Relaxed surfaces of CdAu2Cs2 (Immm)

Miller indices refer to the conventional cell with roughly a = 5.0 Å, b = 5.7 Å, c = 11.6 Å. A slab's termination, or an adsorbate's site, needn't be the most stable one. Unless it was free, the lattice is the bulk crystal's, which may come from another functional.

A (001) slab (6 Au, 3 Cd and 6 Cs atoms), relaxed in r2SCAN+rVV10:
15
Lattice="5.0108 0 0 0 5.651 0 0 0 32.5383" pbc="T T F"
Cs 2.505 0 8.116
Au 0 1.401 10.494
Cd 2.505 2.826 10.473
Au 0 4.25 10.494
Cs 2.505 0 12.792
Cs 0 2.826 13.948
Cd 0 0 16.269
Au 2.505 1.423 16.269
Au 2.505 4.228 16.269
Cs 0 2.826 18.59
Cs 2.505 0 19.746
Au 0 1.401 22.044
Au 0 4.25 22.044
Cd 2.505 2.826 22.065
Cs 2.505 0 24.422

A (011) slab (6 Au, 3 Cd and 6 Cs atoms), relaxed in r2SCAN+rVV10 with the first 5 atoms held:
15
Lattice="5.0108 0 0 2.5054 6.4234 0 0 0 29.5721" pbc="T T F"
Cs 5.011 1.654 13.265
Au 2.505 4.346 13.509
Cd 5.011 4.972 14.786
Au 2.505 5.597 16.063
Cs 2.505 1.866 16.307
Cs 6.373 5.36 7.353
Cd 3.646 2.604 8.642
Au 1.112 1.693 9.119
Cs 5.039 5.497 11.012
Au 2.469 3.022 11.16
Au 4.974 0.498 18.412
Cs 5.039 4.446 18.56
Au 3.618 1.826 20.453
Cd 1.14 0.916 20.93
Cs 6.373 4.583 22.219

A (100) slab (12 Au, 6 Cd and 12 Cs atoms), relaxed in r2SCAN+rVV10:
30
Lattice="5.651 0 0 0 11.5371 0 0 0 28.9069" pbc="T T F"
Cs 2.826 2.668 7.357
Cs 2.826 8.869 7.357
Cd 0 0 8.414
Au 1.378 5.769 8.427
Au 4.273 5.769 8.427
Cs 0 3.35 10.559
Cs 0 8.187 10.559
Au 1.465 0 10.801
Au 4.186 0 10.801
Cd 2.826 5.769 10.81
Cd 0 0 13.223
Cs 2.826 2.375 13.175
Au 1.381 5.769 13.232
Au 4.271 5.769 13.232
Cs 2.826 9.162 13.175
Au 1.445 0 15.674
Au 4.206 0 15.674
Cs 0 3.394 15.732
Cd 2.826 5.769 15.684
Cs 0 8.143 15.732
Cd 0 0 18.097
Au 1.36 5.769 18.106
Au 4.291 5.769 18.106
Cs 2.826 2.419 18.348
Cs 2.826 9.118 18.348
Au 1.447 0 20.48
Au 4.204 0 20.48
Cd 2.826 5.769 20.493
Cs 0 3.101 21.55
Cs 0 8.437 21.55

A (010) slab (12 Au, 6 Cd and 12 Cs atoms), relaxed in r2SCAN+rVV10 with the first 12 atoms held:
30
Lattice="5.0108 0 0 0 11.5371 0 0 0 33.3514" pbc="T T F"
Au 0 5.769 13.841
Au 2.505 0 13.859
Cs 0 2.311 15.263
Cd 2.505 5.769 15.263
Cs 0 9.227 15.263
Au 2.505 0 16.667
Au 0 5.769 16.685
Cd 0 0 18.088
Cs 2.505 3.458 18.088
Cs 2.505 8.079 18.088
Au 2.505 0 19.51
Au 0 5.769 19.492
Cd 2.505 5.769 7.695
Au 0 5.769 8.56
Cs 0 2.331 8.778
Cs 0 9.206 8.778
Au 2.505 0 10.938
Au 0 5.769 11.193
Cs 2.505 3.523 12.011
Cs 2.505 8.014 12.011
Cd 0 0 12.191
Cd 2.505 5.769 21.16
Cs 0 2.245 21.34
Cs 0 9.292 21.34
Au 2.505 0 22.158
Au 0 5.769 22.414
Cs 2.505 3.437 24.573
Cs 2.505 8.1 24.573
Au 2.505 0 24.791
Cd 0 0 25.657
